Relaxed point defects in SnTe2Ca (P4/nmm)

Each is one defect in a periodic cell, named by the atoms that it adds and removes. Nearby atoms may have rearranged, and its site needn't be the most stable one. Unless it was free, the lattice is the bulk crystal's, which may come from another functional.

One Te vacancy (Ca20Sn20Te39, charge +2), loosely relaxed in r2SCAN+rVV10:
79
Lattice="8.9647 -4.4824 0 4.4824 8.9647 0 0 0 25.4572" pbc="T T T"
Te 3.381 -1.129 1.597
Te 7.819 -1.114 1.599
Te 12.314 3.335 1.582
Te 3.369 3.386 1.577
Te 7.842 3.362 1.58
Sn 1.114 1.125 1.68
Sn 5.601 1.126 1.653
Sn 10.065 1.123 1.671
Sn 5.612 5.604 1.67
Sn 10.075 5.604 1.653
Te 1.117 1.12 4.666
Sn 3.397 -1.153 4.801
Sn 7.801 -1.091 4.802
Te 5.595 1.124 4.787
Te 10.074 1.116 4.792
Sn 12.309 3.327 4.804
Sn 3.372 3.395 4.8
Sn 7.839 3.361 4.805
Te 5.606 5.606 4.792
Te 10.086 5.593 4.788
Te 3.354 -1.114 7.933
Te 7.848 -1.125 7.929
Te 3.357 3.357 7.924
Te 7.843 3.362 7.936
Te 12.333 3.367 7.924
Ca 1.121 1.123 7.985
Ca 5.604 1.118 7.992
Ca 10.085 1.125 7.994
Ca 5.603 5.601 7.996
Ca 10.083 5.604 7.991
Ca 3.363 -1.122 11.149
Ca 7.844 -1.118 11.149
Te 1.122 1.122 11.131
Te 5.602 1.118 11.132
Te 10.089 1.12 11.132
Ca 3.366 3.361 11.149
Ca 7.847 3.363 11.147
Ca 12.325 3.359 11.149
Te 5.602 5.602 11.132
Te 10.089 5.603 11.132
Te 3.356 -1.114 14.317
Te 7.85 -1.127 14.317
Ca 1.123 1.121 14.291
Ca 5.604 1.119 14.285
Ca 10.087 1.122 14.283
Te 3.358 3.355 14.321
Te 7.846 3.361 14.311
Te 12.336 3.365 14.321
Ca 5.606 5.598 14.283
Ca 10.086 5.6 14.285
Ca 3.388 -1.139 17.462
Ca 7.82 -1.108 17.465
Te 5.593 1.128 17.49
Te 10.077 1.107 17.487
Ca 12.31 3.336 17.474
Ca 3.379 3.38 17.473
Ca 7.846 3.36 17.461
Te 5.613 5.61 17.486
Te 10.097 5.589 17.491
Te 1.122 1.115 17.635
Sn 1.131 1.11 20.598
Sn 5.618 1.112 20.604
Sn 10.082 1.111 20.591
Sn 5.62 5.596 20.588
Sn 10.09 5.597 20.605
Te 3.379 -1.125 20.654
Te 7.828 -1.12 20.658
Te 12.314 3.338 20.677
Te 3.375 3.377 20.678
Te 7.846 3.362 20.67
Sn 3.414 -1.159 23.889
Sn 7.785 -1.092 23.893
Te 5.719 1.005 23.86
Te 10.13 1.179 23.858
Sn 12.269 3.239 23.9
Sn 7.837 3.36 23.881
Sn 3.399 3.483 23.894
Te 5.54 5.542 23.857
Te 9.957 5.708 23.86

One Te vacancy (Ca20Sn20Te39, charge -2), relaxed in r2SCAN+rVV10:
79
Lattice="8.9647 -4.4824 0 4.4824 8.9647 0 0 0 25.4572" pbc="T T T"
Te 3.381 -1.186 1.636
Te 7.831 -1.068 1.635
Sn 5.689 1.05 1.626
Sn 10.198 1.149 1.607
Te 3.319 3.356 1.571
Te 7.845 3.357 1.622
Te 12.374 3.359 1.573
Sn 5.491 5.564 1.611
Sn 10.004 5.657 1.629
Sn 3.31 -1.098 4.716
Sn 7.889 -1.143 4.715
Sn 3.33 3.312 4.661
Sn 7.841 3.361 4.725
Sn 12.351 3.409 4.655
Te 1.118 1.118 4.771
Te 5.593 1.109 4.819
Te 10.1 1.13 4.796
Te 5.587 5.588 4.8
Te 10.096 5.609 4.821
Ca 1.123 1.119 7.935
Te 3.364 -1.13 7.998
Te 7.844 -1.116 7.993
Ca 5.598 1.117 7.986
Ca 10.092 1.121 7.972
Te 3.367 3.361 7.978
Te 7.842 3.36 7.992
Te 12.322 3.361 7.976
Ca 5.595 5.604 7.977
Ca 10.09 5.6 7.987
Ca 3.362 3.355 11.146
Ca 12.328 3.365 11.145
Ca 3.356 -1.115 11.165
Ca 7.849 -1.124 11.162
Te 1.12 1.122 11.166
Te 5.606 1.118 11.175
Te 10.087 1.12 11.165
Ca 7.847 3.362 11.162
Te 5.604 5.602 11.172
Te 10.085 5.605 11.175
Te 3.363 -1.125 14.331
Te 7.843 -1.119 14.329
Ca 10.086 1.118 14.34
Te 3.367 3.36 14.318
Te 7.846 3.362 14.329
Te 12.321 3.357 14.317
Ca 5.602 5.602 14.343
Ca 1.122 1.12 14.361
Ca 5.602 1.116 14.353
Ca 10.087 5.603 14.352
Ca 3.338 -1.103 17.532
Ca 7.867 -1.14 17.536
Te 1.122 1.122 17.487
Te 5.614 1.109 17.513
Te 10.092 1.133 17.495
Ca 3.35 3.339 17.515
Ca 7.843 3.363 17.522
Ca 12.34 3.388 17.514
Te 5.596 5.594 17.496
Te 10.073 5.611 17.511
Te 3.304 -1.104 20.71
Te 7.893 -1.128 20.717
Te 3.338 3.329 20.698
Te 7.839 3.368 20.703
Te 12.341 3.408 20.701
Sn 5.653 1.074 20.823
Sn 10.11 1.12 20.783
Sn 5.584 5.587 20.785
Sn 10.048 5.638 20.82
Sn 1.133 1.104 21.319
Te 5.6 1.109 23.903
Te 10.139 1.15 23.866
Sn 3.285 3.232 23.93
Sn 7.837 3.36 23.948
Sn 12.375 3.494 23.928
Te 5.545 5.563 23.869
Te 10.082 5.612 23.903
Sn 7.982 -1.186 24.05
Sn 3.193 -1.057 24.049
Sn 1.115 1.125 24.299

One Te vacancy (Ca20Sn20Te39, charge +1, atomic moments summing to 0.4 μB), relaxed in r2SCAN+rVV10:
79
Lattice="8.9647 -4.4824 0 4.4824 8.9647 0 0 0 25.4572" pbc="T T T"
Te 3.365 -1.118 1.596
Te 7.835 -1.121 1.597
Sn 1.115 1.123 1.587
Sn 5.606 1.118 1.616
Sn 10.074 1.123 1.62
Te 3.371 3.369 1.585
Te 7.845 3.364 1.588
Te 12.312 3.354 1.586
Sn 5.607 5.602 1.618
Sn 10.075 5.613 1.615
Te 1.118 1.119 4.659
Sn 3.383 -1.142 4.774
Sn 7.817 -1.103 4.775
Te 5.596 1.122 4.787
Te 10.075 1.118 4.789
Sn 12.315 3.338 4.774
Sn 3.366 3.386 4.774
Sn 7.839 3.361 4.779
Te 5.605 5.604 4.79
Te 10.085 5.594 4.787
Te 3.356 -1.116 7.943
Te 7.848 -1.124 7.941
Te 3.357 3.357 7.939
Te 7.845 3.361 7.949
Te 12.332 3.365 7.939
Ca 1.121 1.122 7.961
Ca 5.603 1.119 7.984
Ca 10.086 1.124 7.985
Ca 5.602 5.6 7.988
Ca 10.084 5.602 7.984
Ca 3.361 -1.12 11.146
Ca 7.848 -1.121 11.146
Te 1.123 1.12 11.134
Te 5.604 1.115 11.141
Te 10.09 1.12 11.142
Ca 3.366 3.358 11.146
Ca 7.846 3.362 11.144
Ca 12.327 3.362 11.146
Te 5.602 5.603 11.144
Te 10.089 5.604 11.142
Te 3.355 -1.115 14.315
Te 7.85 -1.126 14.315
Ca 1.122 1.122 14.308
Ca 5.604 1.118 14.297
Ca 10.088 1.122 14.299
Te 3.359 3.352 14.318
Te 7.846 3.36 14.307
Te 12.335 3.365 14.319
Ca 5.604 5.597 14.298
Ca 10.086 5.6 14.298
Ca 3.379 -1.135 17.475
Ca 7.827 -1.112 17.475
Te 5.596 1.124 17.49
Te 10.079 1.11 17.491
Ca 12.312 3.342 17.483
Ca 3.375 3.372 17.482
Ca 7.845 3.36 17.469
Te 5.607 5.607 17.491
Te 10.092 5.593 17.491
Te 1.121 1.116 17.624
Sn 10.083 1.113 20.649
Sn 5.615 5.597 20.649
Te 3.367 -1.116 20.663
Te 7.837 -1.124 20.664
Sn 1.125 1.114 20.669
Sn 5.616 1.108 20.653
Te 3.377 3.368 20.677
Te 7.847 3.362 20.671
Te 12.311 3.351 20.677
Sn 10.083 5.608 20.653
Sn 3.336 -1.11 23.881
Sn 7.862 -1.14 23.882
Te 5.741 1.013 23.861
Te 10.174 1.174 23.86
Sn 3.346 3.342 23.881
Sn 7.838 3.36 23.878
Sn 12.328 3.378 23.883
Te 5.496 5.541 23.86
Te 9.937 5.699 23.86

One Te vacancy (Ca20Sn20Te39, charge -1, atomic moments summing to 0.5 μB), relaxed in r2SCAN+rVV10:
79
Lattice="8.9647 -4.4824 0 4.4824 8.9647 0 0 0 25.4572" pbc="T T T"
Te 3.367 -1.179 1.627
Te 7.842 -1.071 1.625
Sn 5.677 1.053 1.638
Sn 10.191 1.14 1.629
Te 3.326 3.349 1.575
Te 7.849 3.357 1.613
Te 12.365 3.361 1.578
Sn 5.502 5.572 1.631
Sn 10.013 5.664 1.642
Sn 3.333 3.309 4.711
Sn 12.351 3.409 4.71
Sn 7.894 -1.153 4.756
Sn 3.306 -1.09 4.756
Te 1.12 1.117 4.775
Te 5.596 1.106 4.804
Te 10.103 1.128 4.796
Sn 7.842 3.359 4.754
Te 5.588 5.585 4.797
Te 10.094 5.607 4.808
Ca 1.122 1.12 7.944
Te 3.364 -1.13 7.984
Te 7.841 -1.115 7.985
Ca 5.598 1.118 7.989
Ca 10.09 1.12 7.981
Te 3.368 3.361 7.966
Te 7.844 3.361 7.98
Te 12.32 3.359 7.967
Ca 5.596 5.603 7.983
Ca 10.09 5.6 7.99
Ca 3.361 3.355 11.148
Ca 12.328 3.365 11.148
Ca 3.357 -1.116 11.168
Ca 7.849 -1.125 11.169
Te 1.12 1.12 11.166
Te 5.607 1.118 11.17
Te 10.086 1.12 11.161
Ca 7.846 3.364 11.163
Te 5.602 5.602 11.164
Te 10.085 5.605 11.169
Te 3.362 -1.124 14.335
Te 7.843 -1.12 14.336
Ca 5.602 1.115 14.346
Ca 10.085 1.118 14.333
Te 3.368 3.36 14.318
Te 7.845 3.361 14.33
Te 12.32 3.359 14.319
Ca 5.601 5.603 14.335
Ca 10.086 5.603 14.345
Ca 1.121 1.12 14.369
Ca 3.338 -1.103 17.529
Ca 7.868 -1.137 17.531
Te 1.12 1.122 17.528
Te 5.614 1.11 17.518
Te 10.092 1.132 17.5
Ca 3.35 3.34 17.505
Ca 7.845 3.364 17.513
Ca 12.338 3.386 17.506
Te 5.595 5.595 17.503
Te 10.075 5.614 17.518
Te 3.306 -1.104 20.725
Te 7.887 -1.13 20.727
Sn 10.104 1.108 20.733
Te 3.341 3.327 20.701
Te 7.839 3.366 20.704
Te 12.335 3.402 20.707
Sn 5.588 5.6 20.735
Sn 5.628 1.087 20.764
Sn 10.068 5.627 20.766
Sn 1.125 1.107 21.224
Te 5.622 1.086 23.889
Te 10.13 1.155 23.864
Te 5.543 5.568 23.866
Te 10.057 5.636 23.892
Sn 3.317 3.27 23.97
Sn 7.836 3.361 23.955
Sn 12.355 3.459 23.97
Sn 3.245 -1.146 24.058
Sn 7.949 -1.096 24.06
Sn 1.117 1.121 24.27

One Te vacancy (Ca20Sn20Te39, charge -3, atomic moments summing to 0.6 μB), relaxed in r2SCAN+rVV10:
79
Lattice="8.9647 -4.4824 0 4.4824 8.9647 0 0 0 25.4572" pbc="T T T"
Te 3.378 -1.166 1.638
Te 7.825 -1.083 1.634
Sn 5.69 1.049 1.604
Sn 10.203 1.145 1.588
Te 3.326 3.347 1.609
Te 7.844 3.357 1.625
Te 12.362 3.365 1.608
Sn 5.484 5.565 1.591
Sn 9.998 5.667 1.607
Sn 3.331 3.312 4.639
Sn 12.352 3.406 4.636
Sn 3.309 -1.097 4.674
Sn 7.891 -1.149 4.671
Sn 7.842 3.358 4.696
Te 1.119 1.117 4.788
Te 5.593 1.104 4.818
Te 10.099 1.132 4.807
Te 5.588 5.582 4.808
Te 10.095 5.611 4.82
Ca 1.125 1.122 7.94
Te 3.364 -1.132 8.022
Te 7.843 -1.114 8.019
Ca 5.596 1.116 7.982
Ca 10.092 1.121 7.974
Te 3.367 3.365 8.017
Te 7.842 3.362 8.015
Te 12.325 3.361 8.017
Ca 5.596 5.605 7.976
Ca 10.093 5.601 7.983
Ca 3.358 -1.117 11.165
Ca 7.847 -1.123 11.164
Te 1.12 1.121 11.176
Te 5.607 1.119 11.185
Te 10.084 1.12 11.18
Ca 3.363 3.357 11.159
Ca 7.846 3.364 11.166
Ca 12.326 3.362 11.158
Te 5.604 5.603 11.181
Te 10.086 5.604 11.185
Te 3.364 -1.125 14.327
Te 7.842 -1.117 14.327
Te 3.37 3.362 14.322
Te 7.845 3.362 14.33
Te 12.319 3.358 14.321
Ca 1.122 1.121 14.359
Ca 5.602 1.117 14.358
Ca 10.086 1.119 14.35
Ca 5.602 5.605 14.351
Ca 10.087 5.604 14.357
Ca 3.338 -1.104 17.542
Ca 7.868 -1.137 17.544
Te 1.121 1.121 17.465
Te 5.611 1.111 17.499
Te 10.091 1.134 17.486
Ca 3.347 3.342 17.532
Ca 7.844 3.363 17.537
Ca 12.341 3.386 17.532
Te 5.596 5.594 17.486
Te 10.075 5.612 17.499
Te 3.33 -1.124 20.706
Te 7.87 -1.118 20.71
Te 3.342 3.334 20.693
Te 7.843 3.362 20.701
Te 12.343 3.388 20.693
Sn 5.638 1.081 20.837
Sn 10.123 1.125 20.826
Sn 5.57 5.589 20.828
Sn 10.055 5.635 20.839
Sn 1.125 1.111 21.258
Te 5.586 1.11 23.896
Te 10.122 1.157 23.876
Sn 3.29 3.199 23.941
Sn 7.839 3.36 23.925
Sn 12.38 3.525 23.94
Te 5.554 5.559 23.878
Te 10.092 5.615 23.9
Sn 8.019 -1.226 24.002
Sn 3.174 -1.017 24.004
Sn 1.116 1.119 24.211

One Ca vacancy (Ca19Sn20Te40, charge -2), relaxed in r2SCAN+rVV10:
79
Lattice="8.9647 -4.4824 0 4.4824 8.9647 0 0 0 25.4572" pbc="T T T"
Te 3.367 -1.127 1.582
Te 7.846 -1.123 1.578
Sn 5.608 1.109 1.617
Sn 10.097 1.109 1.618
Te 3.366 3.355 1.581
Te 7.851 3.359 1.581
Te 12.328 3.354 1.581
Sn 5.597 5.603 1.615
Sn 10.09 5.609 1.618
Sn 1.123 1.114 1.774
Te 1.126 1.114 4.811
Te 5.603 1.111 4.766
Te 10.09 1.116 4.765
Sn 7.849 3.351 4.822
Te 5.606 5.594 4.758
Te 10.094 5.594 4.767
Sn 3.34 -1.115 4.918
Sn 7.878 -1.147 4.917
Sn 3.358 3.327 4.917
Sn 12.34 3.377 4.916
Te 3.382 -1.147 7.931
Te 7.83 -1.097 7.929
Te 12.296 3.348 7.931
Te 3.395 3.37 7.933
Te 7.848 3.361 7.934
Ca 5.571 1.107 7.964
Ca 10.099 1.075 7.965
Ca 5.592 5.645 7.963
Ca 10.123 5.612 7.965
Ca 7.885 -1.158 11.08
Ca 3.325 -1.086 11.081
Te 1.125 1.122 11.145
Te 5.617 1.113 11.134
Te 10.09 1.133 11.136
Ca 3.332 3.324 11.08
Ca 7.845 3.363 11.108
Ca 12.361 3.404 11.08
Te 5.599 5.595 11.137
Te 10.073 5.609 11.136
Te 3.37 -1.129 14.287
Te 7.839 -1.116 14.287
Ca 1.124 1.121 14.258
Ca 5.598 1.117 14.277
Ca 10.086 1.117 14.278
Te 3.372 3.37 14.288
Te 7.843 3.363 14.286
Te 12.318 3.355 14.289
Ca 5.602 5.61 14.28
Ca 10.091 5.603 14.278
Ca 3.358 -1.116 17.457
Ca 7.849 -1.125 17.458
Te 1.12 1.12 17.451
Te 5.608 1.12 17.462
Te 10.087 1.121 17.461
Ca 3.361 3.356 17.457
Ca 7.847 3.362 17.459
Ca 12.328 3.364 17.458
Te 5.604 5.601 17.463
Te 10.083 5.604 17.462
Te 3.362 -1.123 20.639
Te 7.844 -1.118 20.643
Te 3.364 3.362 20.639
Te 7.846 3.362 20.644
Te 12.327 3.361 20.639
Sn 1.121 1.12 20.733
Sn 5.603 1.117 20.705
Sn 10.093 1.116 20.706
Sn 5.597 5.606 20.705
Sn 10.086 5.61 20.705
Te 1.123 1.119 23.84
Te 5.603 1.114 23.848
Te 10.087 1.122 23.846
Te 5.603 5.597 23.843
Te 10.088 5.602 23.847
Sn 3.351 -1.115 23.926
Sn 7.859 -1.133 23.925
Sn 3.356 3.348 23.927
Sn 7.845 3.358 23.898
Sn 12.335 3.371 23.928

One Sn vacancy (Ca20Sn19Te40, charge -2), relaxed in r2SCAN+rVV10:
79
Lattice="8.9647 -4.4824 0 4.4824 8.9647 0 0 0 25.4572" pbc="T T T"
Te 3.366 -1.14 1.589
Te 7.843 -1.11 1.589
Sn 5.707 1.046 1.602
Sn 10.199 1.141 1.605
Te 3.331 3.336 1.59
Te 7.85 3.359 1.593
Te 12.356 3.37 1.591
Sn 5.486 5.57 1.604
Sn 9.985 5.675 1.602
Sn 7.899 -1.166 4.668
Sn 3.316 -1.096 4.67
Te 1.125 1.112 4.746
Sn 3.338 3.305 4.655
Sn 7.85 3.35 4.701
Sn 12.36 3.397 4.658
Te 5.599 1.1 4.781
Te 10.101 1.13 4.783
Te 5.595 5.579 4.781
Te 10.1 5.604 4.782
Ca 1.124 1.118 7.901
Te 3.367 -1.131 7.969
Te 7.844 -1.118 7.968
Ca 5.601 1.114 7.952
Ca 10.092 1.115 7.951
Te 3.371 3.358 7.97
Te 7.848 3.359 7.964
Te 12.323 3.356 7.97
Ca 5.6 5.602 7.95
Ca 10.094 5.6 7.952
Ca 3.361 -1.12 11.123
Ca 7.849 -1.126 11.121
Te 1.125 1.12 11.128
Te 5.607 1.118 11.144
Te 10.085 1.12 11.143
Ca 3.364 3.357 11.122
Ca 7.846 3.362 11.124
Ca 12.329 3.362 11.122
Te 5.605 5.602 11.141
Te 10.088 5.599 11.144
Te 3.362 -1.127 14.294
Te 7.842 -1.118 14.289
Ca 1.122 1.121 14.302
Ca 5.599 1.116 14.311
Ca 10.085 1.12 14.31
Te 3.365 3.362 14.294
Te 7.844 3.361 14.297
Te 12.324 3.358 14.294
Ca 5.602 5.602 14.306
Ca 10.089 5.6 14.311
Te 1.12 1.119 17.443
Ca 3.351 -1.114 17.493
Ca 7.856 -1.131 17.491
Te 5.609 1.113 17.473
Te 10.089 1.123 17.47
Ca 3.357 3.349 17.495
Ca 7.846 3.361 17.493
Ca 12.332 3.369 17.495
Te 5.601 5.597 17.466
Te 10.081 5.605 17.473
Te 3.361 -1.128 20.672
Te 7.845 -1.12 20.673
Sn 5.607 1.108 20.75
Te 3.364 3.354 20.674
Te 7.847 3.359 20.673
Te 12.323 3.358 20.673
Sn 10.1 1.117 20.753
Sn 5.583 5.602 20.751
Sn 10.077 5.613 20.752
Sn 1.118 1.116 20.872
Te 1.118 1.117 23.917
Te 5.595 1.109 23.859
Te 10.091 1.13 23.858
Sn 7.835 3.359 23.925
Te 5.592 5.587 23.856
Te 10.09 5.605 23.86
Sn 3.327 -1.11 23.96
Sn 7.859 -1.133 23.96
Sn 3.332 3.332 23.976
Sn 12.337 3.385 23.98

One interstitial Te atom (Ca20Sn20Te41, charge -2), loosely relaxed in r2SCAN+rVV10:
81
Lattice="8.9647 -4.4824 0 4.4824 8.9647 0 0 0 25.4572" pbc="T T T"
Sn 5.67 2.017 0.799
Te 7.871 6.632 1.403
Sn 9.447 -3.127 1.587
Te 7.485 -0.599 1.599
Sn 9.918 1.189 1.571
Te 12.548 2.906 1.578
Te 8.301 3.527 1.611
Sn 5.308 5.019 1.623
Sn 10.59 5.451 1.599
Te 3.362 0.454 1.776
Te 2.66 3.425 1.823
Sn 3.308 -0.699 4.564
Sn 7.702 -0.827 4.681
Sn 12.322 3.407 4.767
Sn 7.876 3.538 4.756
Te 5.641 5.69 4.798
Te 10.174 5.685 4.762
Te 10.062 1.239 4.851
Te 1.014 1.274 4.861
Te 5.614 1.331 4.886
Sn 3.296 3.519 4.86
Ca 10.093 5.697 7.929
Te 3.355 -1.044 7.954
Te 7.844 -1.042 7.996
Ca 1.114 1.193 7.992
Ca 5.605 1.194 7.982
Ca 10.077 1.192 7.996
Te 12.327 3.431 7.98
Te 7.862 3.452 7.995
Ca 5.615 5.675 7.958
Te 3.353 3.442 8.054
Ca 3.366 -1.065 11.106
Ca 7.847 -1.065 11.145
Ca 12.334 3.42 11.148
Te 10.094 5.66 11.137
Te 1.124 1.174 11.174
Te 5.61 1.183 11.155
Te 10.09 1.181 11.178
Ca 3.363 3.419 11.188
Ca 7.853 3.425 11.15
Te 5.605 5.659 11.153
Te 3.37 -1.092 14.286
Te 7.854 -1.095 14.31
Ca 1.132 1.147 14.346
Ca 10.091 1.147 14.344
Ca 5.61 1.151 14.293
Te 3.367 3.391 14.338
Te 7.857 3.393 14.305
Te 12.335 3.388 14.309
Ca 5.611 5.634 14.305
Ca 10.096 5.634 14.302
Te 5.629 1.115 17.425
Te 5.62 5.598 17.441
Ca 3.374 -1.132 17.48
Ca 7.873 -1.132 17.499
Te 1.143 1.115 17.505
Te 10.099 1.123 17.497
Ca 3.38 3.36 17.545
Ca 7.864 3.37 17.48
Ca 12.347 3.358 17.496
Te 10.107 5.602 17.457
Te 3.38 -1.199 20.635
Sn 5.59 1.084 20.631
Te 7.89 -1.184 20.677
Te 3.391 3.3 20.712
Te 7.854 3.31 20.654
Te 12.353 3.316 20.663
Sn 5.566 5.561 20.749
Sn 10.122 5.566 20.741
Sn 1.154 1.078 20.818
Sn 10.112 1.068 20.781
Te 5.701 0.771 23.633
Sn 7.962 3.234 23.791
Te 5.561 5.452 23.797
Te 10.181 5.458 23.807
Sn 3.374 -1.391 23.913
Sn 7.93 -1.241 23.902
Te 1.161 0.962 23.91
Te 10.118 1.038 23.868
Sn 12.428 3.22 23.889
Sn 3.521 3.189 24.205

One interstitial Te atom (Ca20Sn20Te41, charge -1, atomic moments summing to 0.5 μB), loosely relaxed in r2SCAN+rVV10:
81
Lattice="8.9647 -4.4824 0 4.4824 8.9647 0 0 0 25.4572" pbc="T T T"
Sn 5.715 1.908 0.95
Te 7.928 6.679 1.383
Sn 9.468 -3.015 1.502
Te 7.442 -0.503 1.593
Sn 9.976 1.239 1.581
Te 12.569 2.974 1.595
Te 8.321 3.567 1.584
Sn 10.63 5.476 1.627
Te 2.745 3.468 1.724
Te 3.295 0.449 1.803
Sn 5.395 5.131 1.77
Sn 7.708 -0.832 4.74
Sn 3.302 -0.718 4.658
Te 10.055 1.239 4.842
Sn 12.316 3.445 4.807
Sn 3.275 3.5 4.848
Sn 7.884 3.531 4.783
Te 5.63 5.705 4.819
Te 10.157 5.697 4.764
Te 0.996 1.282 4.865
Te 5.61 1.337 4.888
Ca 10.087 5.699 7.945
Te 3.349 -1.04 7.957
Te 7.832 -1.031 7.982
Ca 1.103 1.202 7.997
Ca 5.595 1.205 7.992
Ca 10.074 1.197 8
Te 3.347 3.449 8.024
Te 12.321 3.433 7.98
Te 7.857 3.454 7.977
Ca 5.607 5.678 7.992
Ca 3.365 -1.065 11.123
Ca 7.844 -1.066 11.146
Ca 7.853 3.421 11.149
Te 10.092 5.658 11.139
Te 1.124 1.177 11.168
Te 5.609 1.183 11.156
Te 10.087 1.178 11.171
Ca 3.363 3.418 11.183
Ca 12.334 3.418 11.157
Te 5.606 5.655 11.169
Te 3.372 -1.1 14.295
Te 7.86 -1.104 14.309
Ca 1.136 1.139 14.335
Ca 5.615 1.141 14.294
Ca 10.096 1.141 14.333
Te 3.373 3.382 14.337
Te 7.858 3.385 14.304
Te 12.34 3.381 14.315
Ca 5.616 5.626 14.329
Ca 10.1 5.626 14.304
Te 5.627 1.104 17.446
Ca 3.384 -1.154 17.473
Ca 7.871 -1.146 17.485
Te 1.15 1.101 17.513
Te 10.102 1.103 17.497
Ca 3.381 3.348 17.521
Ca 12.352 3.339 17.495
Ca 7.872 3.356 17.469
Te 5.622 5.578 17.482
Te 10.116 5.584 17.466
Te 3.391 -1.222 20.629
Sn 5.607 1.054 20.612
Te 7.869 3.279 20.646
Te 7.885 -1.21 20.673
Sn 1.139 1.04 20.75
Sn 10.105 1.064 20.733
Te 3.387 3.271 20.715
Te 12.358 3.279 20.673
Sn 5.6 5.536 20.75
Sn 10.127 5.538 20.721
Te 5.635 0.856 23.671
Te 10.123 0.999 23.847
Sn 7.94 3.257 23.781
Te 5.592 5.388 23.849
Te 10.189 5.436 23.809
Sn 3.378 -1.394 23.879
Sn 7.874 -1.217 23.861
Te 1.12 0.95 23.894
Sn 3.363 3.204 23.941
Sn 12.413 3.178 23.894

One interstitial Ca atom (Ca21Sn20Te40, charge +2), relaxed in r2SCAN+rVV10:
81
Lattice="8.9647 -4.4824 0 4.4824 8.9647 0 0 0 25.4572" pbc="T T T"
Sn 5.858 1.146 1.243
Sn 0.869 1.114 1.251
Te 3.402 -1.294 1.435
Te 3.332 3.528 1.438
Sn 10.09 1.128 1.497
Sn 5.605 5.607 1.494
Sn 10.089 5.601 1.497
Te 7.847 -1.119 1.577
Te 12.33 3.345 1.591
Te 7.852 3.38 1.59
Ca 3.367 1.115 3.187
Sn 7.843 -1.121 4.847
Te 10.063 1.119 4.828
Sn 12.348 3.343 4.808
Sn 7.821 3.378 4.809
Te 5.604 5.598 4.824
Te 10.111 5.601 4.827
Te 0.979 1.097 4.972
Te 5.75 1.138 4.975
Sn 3.456 -1.4 5.085
Sn 3.262 3.635 5.082
Te 3.383 -1.13 8.016
Te 7.847 -1.122 7.99
Ca 10.053 1.141 8.031
Te 12.327 3.329 7.976
Te 3.345 3.368 8.015
Te 7.846 3.392 7.976
Ca 5.604 5.601 8.042
Ca 10.122 5.58 8.031
Ca 1.091 1.105 8.069
Ca 5.638 1.134 8.069
Ca 3.369 -1.129 11.219
Ca 7.845 -1.122 11.184
Te 1.13 1.114 11.18
Te 5.596 1.126 11.179
Te 10.08 1.12 11.171
Ca 3.355 3.369 11.218
Ca 7.848 3.368 11.181
Ca 12.323 3.356 11.181
Te 5.603 5.603 11.176
Te 10.091 5.603 11.172
Te 3.365 -1.122 14.34
Te 7.844 -1.121 14.332
Ca 1.119 1.118 14.318
Ca 5.603 1.122 14.317
Ca 10.079 1.127 14.325
Te 3.358 3.362 14.34
Te 7.842 3.364 14.332
Te 12.328 3.358 14.332
Ca 5.603 5.602 14.332
Ca 10.091 5.596 14.325
Ca 3.365 -1.134 17.465
Ca 7.845 -1.122 17.46
Te 1.123 1.116 17.51
Te 5.602 1.122 17.508
Te 10.074 1.123 17.519
Ca 3.359 3.373 17.465
Ca 7.85 3.372 17.466
Ca 12.322 3.35 17.468
Te 5.603 5.602 17.52
Te 10.097 5.6 17.518
Te 3.361 -1.122 20.63
Sn 1.122 1.115 20.556
Sn 5.6 1.132 20.553
Sn 10.091 1.118 20.621
Te 3.365 3.365 20.63
Sn 5.603 5.605 20.625
Sn 10.079 5.609 20.621
Te 7.845 -1.12 20.655
Te 7.848 3.362 20.666
Te 12.326 3.363 20.667
Sn 3.381 -1.154 23.801
Sn 7.846 -1.119 23.76
Te 1.099 1.119 23.805
Te 5.628 1.123 23.801
Te 10.079 1.12 23.849
Sn 12.314 3.327 23.803
Sn 3.345 3.398 23.8
Sn 7.862 3.401 23.801
Te 5.607 5.603 23.846
Te 10.097 5.603 23.849
